Relaxed structures from a DFT study of these cases:
- a parallel bilayer of InSe in AbbA BccB stacking; at -1% biaxial strain, sites lettered from the bottom, anions in capitals
- a parallel bilayer of InSe midway between AbbA BccB and AbbA CaaC stacking; at -1% biaxial strain, sites lettered from the bottom, anions in capitals
- a parallel bilayer of InSe in AbbA AbbA stacking; at -1% biaxial strain, sites lettered from the bottom, anions in capitals
- a parallel bilayer of InSe sliding from AbbA BccB to AbbA CaaC stacking; at -1% biaxial strain, sites lettered from the bottom, anions in capitals
- a parallel bilayer of InSe with its upper layer shifted 1/6 of the cell's long diagonal from AbbA AbbA stacking; at -1% biaxial strain, sites lettered from the bottom, anions in capitals
- a parallel bilayer of InSe with its upper layer shifted 5/12 of the cell's long diagonal from AbbA AbbA stacking; at -1% biaxial strain, sites lettered from the bottom, anions in capitals

They can include metastable forms, forms that only their symmetry keeps from distorting, and reference structures, such as a clean host or a free molecule. Many lattices were held, and may come from another functional.

A free-standing sheet (2 In and 2 Se atoms), relaxed in r2SCAN+rVV10:
4
Lattice="3.4338 -1.9825 0 3.4338 1.9825 0 0 0 20" pbc="T T F"
Se 0 0 7.305
In 2.289 0 8.607
In 2.289 0 11.393
Se 0 0 12.695

A free-standing sheet (4 In and 4 Se atoms), relaxed in r2SCAN+rVV10:
8
Lattice="3.4338 -1.9825 0 3.4338 1.9825 0 0 0 28" pbc="T T F"
Se 0 0 6.672
In 2.289 0 7.974
In 2.289 0 10.76
Se 0 0 12.064
Se 0 0 15.936
In 2.289 0 17.24
In 2.289 0 20.026
Se 0 0 21.328

A free-standing sheet (4 In and 4 Se atoms), relaxed in r2SCAN+rVV10 with the layers' lateral shift held:
8
Lattice="3.4338 -1.9825 0 3.4338 1.9825 0 0 0 28" pbc="T T F"
Se 0.023 0 6.83
In 2.313 0 8.132
In 2.268 0 10.917
Se 6.842 0 12.221
Se 1.169 0 15.779
In 3.453 0 17.083
In 3.412 0 19.868
Se 1.123 0 21.17

A free-standing sheet (4 In and 4 Se atoms), relaxed in r2SCAN+rVV10:
8
Lattice="3.4338 -1.9825 0 3.4338 1.9825 0 0 0 28" pbc="T T F"
Se 0 0 7.039
In 2.289 0 8.341
In 2.289 0 11.127
Se 0 0 12.429
Se 2.289 0 15.571
In 4.578 0 16.873
In 4.578 0 19.659
Se 2.289 0 20.961

A free-standing sheet (4 In and 4 Se atoms), relaxed in r2SCAN+rVV10 with the layers' lateral shift held:
8
Lattice="3.4338 -1.9825 0 3.4338 1.9825 0 0 0 28" pbc="T T F"
Se 6.854 0 7.001
In 2.275 0 8.303
In 2.303 0 11.089
Se 0.014 0 12.391
Se 2.851 0 15.609
In 5.144 0 16.911
In 5.159 0 19.697
Se 2.87 0 20.999

A free-standing sheet (4 In and 4 Se atoms), relaxed in r2SCAN+rVV10 with the layers' lateral shift held:
8
Lattice="3.4338 -1.9825 0 3.4338 1.9825 0 0 0 28" pbc="T T F"
Se 6.865 0 6.97
In 2.286 0 8.272
In 2.294 0 11.058
Se 0.002 0 12.36
Se 3.436 0 15.64
In 5.728 0 16.942
In 5.72 0 19.728
Se 3.431 0 21.03

A free-standing sheet (2 In and 2 Se atoms), relaxed in r2SCAN+rVV10:
4
Lattice="3.4098 -1.9825 0 3.4098 1.9825 0 0 0 20" pbc="T T F"
Se 6.817 0 7.297
In 2.276 0 8.607
In 2.276 0 11.393
Se 6.817 0 12.703

A free-standing sheet (2 In and 2 Se atoms), relaxed in r2SCAN+rVV10:
4
Lattice="3.4579 -1.9825 0 3.4579 1.9825 0 0 0 20" pbc="T T F"
Se 0.003 0 7.313
In 2.302 0 8.607
In 2.302 0 11.393
Se 0.003 0 12.687

A free-standing sheet (2 In and 2 Se atoms), relaxed in rev-vdW-DF2:
4
Lattice="3.4592 -1.9972 0 3.4592 1.9972 0 0 0 20" pbc="T T F"
Se 0 0 7.279
In 2.306 0 8.6
In 2.306 0 11.4
Se 0 0 12.721

A free-standing sheet (4 In and 4 Se atoms), relaxed in rev-vdW-DF2:
8
Lattice="3.4592 -1.9972 0 3.4592 1.9972 0 0 0 29" pbc="T T F"
Se 0 0 7.166
In 2.306 0 8.487
In 2.306 0 11.288
Se 0 0 12.613
Se 0 0 16.387
In 2.306 0 17.712
In 2.306 0 20.513
Se 0 0 21.834

A free-standing sheet (4 In and 4 Se atoms), relaxed in rev-vdW-DF2 with the layers' lateral shift held:
8
Lattice="3.4592 -1.9972 0 3.4592 1.9972 0 0 0 29" pbc="T T F"
Se 0.026 0 7.32
In 2.332 0 8.641
In 2.282 0 11.442
Se 6.89 0 12.767
Se 1.18 0 16.233
In 3.479 0 17.558
In 3.436 0 20.359
Se 1.13 0 21.68

A free-standing sheet (4 In and 4 Se atoms), relaxed in rev-vdW-DF2:
8
Lattice="3.4592 -1.9972 0 3.4592 1.9972 0 0 0 29" pbc="T T F"
Se 0 0 7.539
In 2.306 0 8.86
In 2.306 0 11.661
Se 0 0 12.986
Se 2.306 0 16.016
In 4.612 0 17.338
In 4.612 0 20.139
Se 2.306 0 21.46

A free-standing sheet (4 In and 4 Se atoms), relaxed in rev-vdW-DF2 with the layers' lateral shift held:
8
Lattice="3.4592 -1.9972 0 3.4592 1.9972 0 0 0 29" pbc="T T F"
Se 6.904 0 7.5
In 2.292 0 8.821
In 2.32 0 11.622
Se 0.015 0 12.946
Se 2.872 0 16.055
In 5.183 0 17.378
In 5.197 0 20.179
Se 2.891 0 21.5

A free-standing sheet (4 In and 4 Se atoms), relaxed in rev-vdW-DF2 with the layers' lateral shift held:
8
Lattice="3.4592 -1.9972 0 3.4592 1.9972 0 0 0 29" pbc="T T F"
Se 6.914 0 7.469
In 2.301 0 8.79
In 2.312 0 11.592
Se 0.003 0 12.916
Se 3.463 0 16.084
In 5.772 0 17.408
In 5.76 0 20.21
Se 3.454 0 21.531

A free-standing sheet (2 In and 2 Se atoms), relaxed in rev-vdW-DF2:
4
Lattice="3.435 -1.9972 0 3.435 1.9972 0 0 0 20" pbc="T T F"
Se 6.867 0 7.272
In 2.293 0 8.601
In 2.293 0 11.399
Se 6.867 0 12.728

A free-standing sheet (2 In and 2 Se atoms), relaxed in rev-vdW-DF2:
4
Lattice="3.4834 -1.9972 0 3.4834 1.9972 0 0 0 20" pbc="T T F"
Se 0.003 0 7.286
In 2.319 0 8.6
In 2.319 0 11.4
Se 0.003 0 12.714

A free-standing sheet (2 In and 2 Se atoms), relaxed in optB86b-vdW:
4
Lattice="3.4483 -1.9909 0 3.4483 1.9909 0 0 0 20" pbc="T T F"
Se 0 0 7.277
In 2.299 0 8.603
In 2.299 0 11.397
Se 0 0 12.723

A free-standing sheet (4 In and 4 Se atoms), relaxed in optB86b-vdW:
8
Lattice="3.4483 -1.9909 0 3.4483 1.9909 0 0 0 29" pbc="T T F"
Se 0 0 7.168
In 2.299 0 8.495
In 2.299 0 11.289
Se 0 0 12.62
Se 0 0 16.38
In 2.299 0 17.711
In 2.299 0 20.505
Se 0 0 21.832

A free-standing sheet (4 In and 4 Se atoms), relaxed in optB86b-vdW with the layers' lateral shift held:
8
Lattice="3.4483 -1.9909 0 3.4483 1.9909 0 0 0 29" pbc="T T F"
Se 0.028 0 7.32
In 2.327 0 8.646
In 2.273 0 11.441
Se 6.866 0 12.771
Se 1.178 0 16.229
In 3.47 0 17.559
In 3.423 0 20.354
Se 1.124 0 21.68

A free-standing sheet (4 In and 4 Se atoms), relaxed in optB86b-vdW:
8
Lattice="3.4483 -1.9909 0 3.4483 1.9909 0 0 0 29" pbc="T T F"
Se 0 0 7.534
In 2.299 0 8.86
In 2.299 0 11.656
Se 0 0 12.985
Se 2.299 0 16.016
In 4.598 0 17.344
In 4.598 0 20.139
Se 2.299 0 21.466

A free-standing sheet (4 In and 4 Se atoms), relaxed in optB86b-vdW with the layers' lateral shift held:
8
Lattice="3.4483 -1.9909 0 3.4483 1.9909 0 0 0 29" pbc="T T F"
Se 6.881 0 7.493
In 2.284 0 8.819
In 2.314 0 11.614
Se 0.016 0 12.944
Se 2.863 0 16.057
In 5.166 0 17.385
In 5.181 0 20.18
Se 2.882 0 21.507

A free-standing sheet (4 In and 4 Se atoms), relaxed in optB86b-vdW with the layers' lateral shift held:
8
Lattice="3.4483 -1.9909 0 3.4483 1.9909 0 0 0 29" pbc="T T F"
Se 6.892 0 7.466
In 2.294 0 8.792
In 2.305 0 11.587
Se 0.003 0 12.917
Se 3.452 0 16.083
In 5.753 0 17.413
In 5.742 0 20.208
Se 3.444 0 21.534

A free-standing sheet (2 In and 2 Se atoms), relaxed in optB86b-vdW:
4
Lattice="3.4241 -1.9909 0 3.4241 1.9909 0 0 0 20" pbc="T T F"
Se 6.845 0 7.269
In 2.286 0 8.604
In 2.286 0 11.396
Se 6.845 0 12.731

A free-standing sheet (2 In and 2 Se atoms), relaxed in optB86b-vdW:
4
Lattice="3.4724 -1.9909 0 3.4724 1.9909 0 0 0 20" pbc="T T F"
Se 0.003 0 7.284
In 2.312 0 8.603
In 2.312 0 11.397
Se 0.003 0 12.716

A free-standing sheet (2 In and 2 Se atoms), relaxed in LDA:
4
Lattice="3.3877 -1.9559 0 3.3877 1.9559 0 0 0 20" pbc="T T F"
Se 0 0 7.327
In 2.258 0 8.631
In 2.258 0 11.369
Se 0 0 12.673

A free-standing sheet (4 In and 4 Se atoms), relaxed in LDA:
8
Lattice="3.3877 -1.9559 0 3.3877 1.9559 0 0 0 28" pbc="T T F"
Se 0 0 6.801
In 2.258 0 8.106
In 2.258 0 10.845
Se 0 0 12.153
Se 0 0 15.847
In 2.258 0 17.155
In 2.258 0 19.894
Se 0 0 21.199

A free-standing sheet (4 In and 4 Se atoms), relaxed in LDA with the layers' lateral shift held:
8
Lattice="3.3877 -1.9559 0 3.3877 1.9559 0 0 0 28" pbc="T T F"
Se 0.018 0 6.958
In 2.277 0 8.262
In 2.242 0 11.002
Se 6.755 0 12.311
Se 1.147 0 15.689
In 3.4 0 16.998
In 3.373 0 19.738
Se 1.114 0 21.042

A free-standing sheet (4 In and 4 Se atoms), relaxed in LDA:
8
Lattice="3.3877 -1.9559 0 3.3877 1.9559 0 0 0 28" pbc="T T F"
Se 0 0 7.2
In 2.258 0 8.504
In 2.258 0 11.244
Se 0 0 12.553
Se 2.258 0 15.448
In 4.517 0 16.756
In 4.517 0 19.496
Se 2.258 0 20.8

A free-standing sheet (4 In and 4 Se atoms), relaxed in LDA with the layers' lateral shift held:
8
Lattice="3.3877 -1.9559 0 3.3877 1.9559 0 0 0 28" pbc="T T F"
Se 6.761 0 7.154
In 2.244 0 8.458
In 2.273 0 11.198
Se 0.015 0 12.508
Se 2.814 0 15.493
In 5.077 0 16.801
In 5.088 0 19.542
Se 2.83 0 20.846

A free-standing sheet (4 In and 4 Se atoms), relaxed in LDA with the layers' lateral shift held:
8
Lattice="3.3877 -1.9559 0 3.3877 1.9559 0 0 0 28" pbc="T T F"
Se 6.771 0 7.123
In 2.253 0 8.427
In 2.265 0 11.167
Se 0.003 0 12.476
Se 3.391 0 15.524
In 5.653 0 16.833
In 5.641 0 19.573
Se 3.383 0 20.877

A free-standing sheet (2 In and 2 Se atoms), relaxed in LDA:
4
Lattice="3.364 -1.9559 0 3.364 1.9559 0 0 0 20" pbc="T T F"
Se 6.725 0 7.319
In 2.246 0 8.631
In 2.246 0 11.369
Se 6.725 0 12.681

A free-standing sheet (2 In and 2 Se atoms), relaxed in LDA:
4
Lattice="3.4115 -1.9559 0 3.4115 1.9559 0 0 0 20" pbc="T T F"
Se 0.003 0 7.334
In 2.271 0 8.631
In 2.271 0 11.369
Se 0.003 0 12.666

A free-standing sheet (4 In and 4 Se atoms), relaxed in r2SCAN+rVV10 with the layers' lateral shift held:
8
Lattice="3.4338 -1.9825 0 3.4338 1.9825 0 0 0 28" pbc="T T F"
Se 3.432 1.96 6.911
In 2.287 -0.023 8.213
In 2.292 0.021 10.999
Se 3.435 -1.957 12.302
Se 3.435 0.47 15.698
In 5.726 0.475 17.001
In 5.721 0.519 19.787
Se 3.432 0.518 21.089
